Relaxed surfaces of CuAl6Fe2Pd3 (P-3m1)

Miller indices refer to the conventional cell with roughly a = 4.2 Å, c = 10.4 Å. A slab's termination, or an adsorbate's site, needn't be the most stable one. Unless it was free, the lattice is the bulk crystal's, which may come from another functional.

A (0001) slab (12 Al, 2 Cu, 4 Fe and 6 Pd atoms, net moment 0.1 μB), relaxed in r2SCAN:
24
Lattice="4.2322 0 0 0 7.3313 0 0 0 24.6461" pbc="T T F"
Pd 0 0.005 7.427
Al 0 2.435 8.118
Al 2.116 6.093 8.075
Pd 2.116 1.257 8.923
Pd 0 4.848 8.918
Al 2.116 3.677 9.739
Al 0 7.306 9.849
Fe 0 2.444 10.66
Fe 2.116 6.081 10.694
Al 2.116 1.216 11.444
Al 0 4.872 11.466
Cu 2.116 3.654 12.323
Cu 0 7.319 12.323
Al 0 2.435 13.18
Al 2.116 6.091 13.202
Fe 2.116 1.226 13.952
Fe 0 4.863 13.986
Al 0 0.001 14.798
Al 2.116 3.63 14.907
Pd 0 2.46 15.728
Pd 2.116 6.051 15.723
Al 0 4.872 16.528
Al 2.116 1.214 16.571
Pd 0 7.302 17.219

A (0001) slab (12 Al, 2 Cu, 4 Fe and 6 Pd atoms), relaxed in r2SCAN with the first 10 atoms held:
24
Lattice="4.2322 0 0 0 7.3313 0 0 0 23.705" pbc="T T F"
Al 2.116 1.213 10.535
Al 0 4.878 10.535
Cu 2.116 3.654 11.382
Cu 0 7.319 11.382
Al 0 2.429 12.229
Al 2.116 6.094 12.229
Fe 2.116 1.201 13.058
Fe 0 4.867 13.058
Al 2.116 3.645 13.886
Al 0 7.311 13.886
Al 0 2.437 7.261
Al 2.116 6.103 7.261
Pd 2.116 1.221 8.015
Pd 0 4.886 8.015
Al 2.116 3.66 8.795
Al 0 7.326 8.795
Fe 0 2.431 9.75
Fe 2.116 6.096 9.75
Pd 0 2.42 14.805
Pd 2.116 6.086 14.805
Al 2.116 1.201 15.689
Al 0 4.867 15.689
Pd 2.116 3.643 16.337
Pd 0 7.308 16.337

A (01-14) slab (60 Al, 10 Cu, 20 Fe and 30 Pd atoms), relaxed in r2SCAN:
120
Lattice="8.4652 0 0 4.2236 17.9508 0 0 0 22.8868" pbc="T T F"
Al 4.208 1.444 7.023
Al 8.44 1.444 7.023
Al 4.204 4.55 7.099
Al 8.436 4.55 7.099
Al 4.193 16.345 7.149
Al 8.426 16.345 7.149
Pd 2.092 2.94 7.195
Pd 6.324 2.94 7.195
Fe 2.086 6.048 7.208
Fe 6.318 6.048 7.208
Al 4.2 7.555 7.24
Al 8.433 7.555 7.24
Al 4.179 13.379 7.213
Al 8.412 13.379 7.213
Pd 6.315 17.891 7.218
Pd 10.548 17.891 7.218
Cu 6.301 9.075 7.322
Cu 10.534 9.075 7.322
Al 4.182 10.51 7.267
Al 8.415 10.51 7.267
Fe 6.297 11.931 7.345
Fe 10.53 11.931 7.345
Pd 6.299 14.878 7.26
Pd 10.532 14.878 7.26
Al 2.1 4.509 9.19
Al 6.333 4.509 9.19
Al 2.099 1.418 9.265
Al 6.332 1.418 9.265
Pd 4.213 2.961 9.315
Pd 8.445 2.961 9.315
Al 2.11 7.586 9.306
Al 6.342 7.586 9.306
Al 6.326 16.367 9.309
Al 10.558 16.367 9.309
Pd 8.438 17.883 9.321
Pd 12.67 17.883 9.321
Pd 4.219 6.016 9.391
Pd 8.451 6.016 9.391
Fe 4.231 9.052 9.378
Fe 8.463 9.052 9.378
Al 6.343 10.518 9.41
Al 10.576 10.518 9.41
Cu 4.219 11.996 9.396
Cu 8.451 11.996 9.396
Al 6.336 13.462 9.373
Al 10.569 13.462 9.373
Fe 4.219 14.902 9.374
Fe 8.451 14.902 9.374
Al 4.222 1.4 11.446
Al 8.455 1.4 11.446
Pd 2.103 2.938 11.377
Pd 6.335 2.938 11.377
Pd 2.111 5.983 11.443
Pd 6.344 5.983 11.443
Al 4.23 7.548 11.428
Al 8.463 7.548 11.428
Al 4.233 10.566 11.441
Al 8.466 10.566 11.441
Cu 6.34 14.958 11.443
Cu 10.572 14.958 11.443
Al 4.219 16.42 11.427
Al 8.452 16.42 11.427
Fe 6.331 17.881 11.397
Fe 10.563 17.881 11.397
Al 4.225 4.417 11.458
Al 8.458 4.417 11.458
Pd 6.353 9.028 11.51
Pd 10.585 9.028 11.51
Fe 6.348 12.036 11.489
Fe 10.581 12.036 11.489
Al 4.227 13.496 11.46
Al 8.46 13.496 11.46
Al 2.112 1.448 13.477
Al 6.345 1.448 13.477
Fe 4.225 2.914 13.509
Fe 8.457 2.914 13.509
Pd 4.237 5.95 13.496
Pd 8.469 5.95 13.496
Fe 4.228 15.015 13.513
Fe 8.46 15.015 13.513
Al 6.343 16.455 13.514
Al 10.575 16.455 13.514
Cu 4.228 17.92 13.491
Cu 8.46 17.92 13.491
Al 2.113 4.38 13.581
Al 6.346 4.38 13.581
Pd 4.243 9.005 13.572
Pd 8.475 9.005 13.572
Al 6.356 10.548 13.621
Al 10.589 10.548 13.621
Pd 4.241 12.033 13.565
Pd 8.474 12.033 13.565
Al 6.353 13.55 13.578
Al 10.586 13.55 13.578
Al 2.123 7.456 13.697
Al 6.355 7.456 13.697
Fe 2.158 0.035 15.542
Fe 6.391 0.035 15.542
Al 4.273 1.456 15.62
Al 8.506 1.456 15.62
Cu 2.154 2.891 15.565
Cu 6.387 2.891 15.565
Al 4.256 4.411 15.647
Al 8.488 4.411 15.647
Pd 6.38 15.038 15.627
Pd 10.613 15.038 15.627
Fe 2.137 5.918 15.678
Fe 6.37 5.918 15.678
Pd 2.131 9.026 15.692
Pd 6.364 9.026 15.692
Pd 6.364 12.025 15.668
Pd 10.597 12.025 15.668
Al 4.253 13.572 15.738
Al 8.486 13.572 15.738
Al 4.267 16.538 15.674
Al 8.5 16.538 15.674
Al 4.252 7.416 15.788
Al 8.484 7.416 15.788
Al 4.248 10.522 15.864
Al 8.48 10.522 15.864

A (11-20) slab (60 Al, 10 Cu, 20 Fe and 30 Pd atoms), relaxed in r2SCAN:
120
Lattice="7.3313 0 0 -0.0242 20.7321 0 0 0 22.7444" pbc="T T F"
Al 1.218 4.27 6.99
Al 6.102 6.096 6.99
Al 1.205 14.636 6.99
Al 6.09 16.462 6.99
Al 3.636 2.541 7.126
Al 3.683 7.826 7.126
Al 3.624 12.907 7.126
Al 3.671 18.192 7.126
Al 6.048 0.88 7.191
Fe 1.187 1.666 7.215
Pd 6.093 3.46 7.159
Pd 3.66 5.183 7.17
Pd 1.226 6.906 7.159
Fe 6.132 8.7 7.215
Al 1.271 9.486 7.191
Al 6.036 11.246 7.191
Fe 1.175 12.032 7.215
Pd 6.081 13.826 7.159
Pd 3.648 15.549 7.17
Pd 1.214 17.272 7.159
Fe 6.12 19.066 7.215
Al 1.259 19.852 7.191
Cu 3.666 0 7.253
Cu 3.654 10.366 7.253
Al 7.248 2.539 9.239
Al 4.853 4.262 9.188
Al 2.467 6.104 9.188
Al 0.071 7.827 9.239
Al 7.236 12.905 9.239
Al 4.841 14.629 9.188
Al 2.454 16.47 9.188
Al 0.059 18.193 9.239
Cu 0 0 9.3
Al 2.447 0.828 9.292
Fe 4.841 1.699 9.309
Pd 2.372 3.42 9.275
Pd -0.006 5.183 9.305
Pd 4.947 6.946 9.275
Fe 2.478 8.667 9.309
Al 4.873 9.538 9.292
Cu -0.012 10.366 9.3
Al 2.435 11.194 9.292
Fe 4.829 12.065 9.309
Pd 2.36 13.786 9.275
Pd -0.018 15.549 9.305
Pd 4.935 17.312 9.275
Fe 2.466 19.033 9.309
Al 4.86 19.904 9.292
Cu 3.666 0 11.372
Al 6.085 0.855 11.372
Fe 1.167 1.682 11.372
Al 3.604 2.522 11.372
Pd 6.045 3.454 11.372
Al 1.195 4.242 11.372
Pd 3.66 5.183 11.372
Al 6.124 6.124 11.372
Pd 1.275 6.912 11.372
Al 3.715 7.844 11.372
Fe 6.152 8.684 11.372
Al 1.234 9.511 11.372
Cu 3.654 10.366 11.372
Al 6.073 11.221 11.372
Fe 1.155 12.048 11.372
Al 3.592 12.888 11.372
Pd 6.033 13.82 11.372
Al 1.183 14.608 11.372
Pd 3.648 15.549 11.372
Al 6.112 16.49 11.372
Pd 1.262 17.278 11.372
Al 3.703 18.21 11.372
Fe 6.14 19.05 11.372
Al 1.222 19.877 11.372
Cu 0 0 13.445
Fe 4.841 1.699 13.436
Pd -0.006 5.183 13.439
Fe 2.478 8.667 13.436
Cu -0.012 10.366 13.445
Fe 4.829 12.065 13.436
Pd -0.018 15.549 13.439
Fe 2.466 19.033 13.436
Al 2.447 0.828 13.453
Al 7.248 2.539 13.505
Pd 2.372 3.42 13.469
Pd 4.947 6.946 13.469
Al 0.071 7.827 13.505
Al 4.873 9.538 13.453
Al 2.435 11.194 13.453
Al 7.236 12.905 13.505
Pd 2.36 13.786 13.469
Pd 4.935 17.312 13.469
Al 0.059 18.193 13.505
Al 4.86 19.904 13.453
Al 4.853 4.262 13.556
Al 2.467 6.104 13.556
Al 4.841 14.629 13.556
Al 2.454 16.47 13.556
Cu 3.666 0 15.492
Fe 1.187 1.666 15.529
Fe 6.132 8.7 15.529
Cu 3.654 10.366 15.492
Fe 1.175 12.032 15.529
Fe 6.12 19.066 15.529
Al 6.048 0.88 15.553
Al 3.636 2.541 15.619
Pd 6.093 3.46 15.586
Pd 3.66 5.183 15.574
Pd 1.226 6.906 15.586
Al 3.683 7.826 15.619
Al 1.271 9.486 15.553
Al 6.036 11.246 15.553
Al 3.624 12.907 15.619
Pd 6.081 13.826 15.586
Pd 3.648 15.549 15.574
Pd 1.214 17.272 15.586
Al 3.671 18.192 15.619
Al 1.259 19.852 15.553
Al 1.218 4.27 15.755
Al 6.102 6.096 15.755
Al 1.205 14.636 15.755
Al 6.09 16.462 15.755

A (01-13) slab (36 Al, 6 Cu, 12 Fe and 18 Pd atoms, net moment 0.2 μB), relaxed in r2SCAN with the first 30 atoms held:
72
Lattice="4.2322 0 0 -2.1161 15.1213 0 0 0 29.1341" pbc="T T F"
Al 0 3.615 11.47
Fe 2.116 5.072 11.705
Al 0 6.534 11.942
Cu 2.116 8.006 12.166
Al 0 9.478 12.389
Fe 2.116 10.941 12.627
Al 0 12.397 12.862
Pd 2.116 13.92 13.027
Al 2.116 0.246 13.27
Pd 0 1.78 13.422
Al 2.116 3.314 13.574
Pd 0 4.762 13.817
Al 2.116 6.284 13.983
Fe 0 7.74 14.218
Al 2.116 9.203 14.455
Cu 0 10.675 14.679
Al 2.116 12.147 14.902
Fe 0 13.61 15.139
Al 2.116 15.066 15.375
Pd 2.116 1.467 15.54
Al 0 2.915 15.783
Pd 2.116 4.449 15.935
Al 0 5.983 16.087
Pd 2.116 7.43 16.33
Al 0 8.953 16.496
Fe 2.116 10.409 16.731
Al 0 11.872 16.968
Cu 2.116 13.344 17.192
Al 0 14.816 17.415
Fe 0 1.157 17.652
Cu 2.116 2.943 7.422
Al 0 4.244 7.358
Fe 2.116 5.672 7.67
Al 0 7.144 7.809
Pd 2.116 8.584 8.049
Al 0 10.025 8.147
Al 0 12.977 8.438
Pd 2.116 11.502 8.46
Al 2.116 0.812 8.802
Pd 2.116 14.395 8.82
Fe 0 2.317 9.058
Al 2.116 3.901 9.554
Cu 0 5.386 9.686
Al 2.116 6.868 9.897
Fe 0 8.287 10.151
Al 2.116 9.734 10.323
Pd 0 11.234 10.549
Al 2.116 12.681 10.721
Pd 0 14.21 10.931
Al 0 0.612 10.982
Pd 2.116 2.046 11.267
Al 2.116 2.627 17.882
Pd 0 4.15 18.115
Al 2.116 5.626 18.311
Pd 0 7.142 18.409
Al 2.116 8.661 18.635
Pd 0 10.112 18.807
Al 2.116 11.604 19.026
Fe 0 13.058 19.21
Al 2.116 14.475 19.449
Cu 2.116 0.821 19.614
Al 0 2.422 20.009
Fe 2.116 3.956 20.273
Al 0 5.417 20.497
Pd 2.116 6.907 20.523
Al 0 8.34 20.913
Pd 2.116 9.816 20.892
Al 0 11.303 21.206
Pd 2.116 12.733 21.295
Al 0 14.18 21.55
Fe 0 0.491 21.658
Al 2.116 1.927 21.853
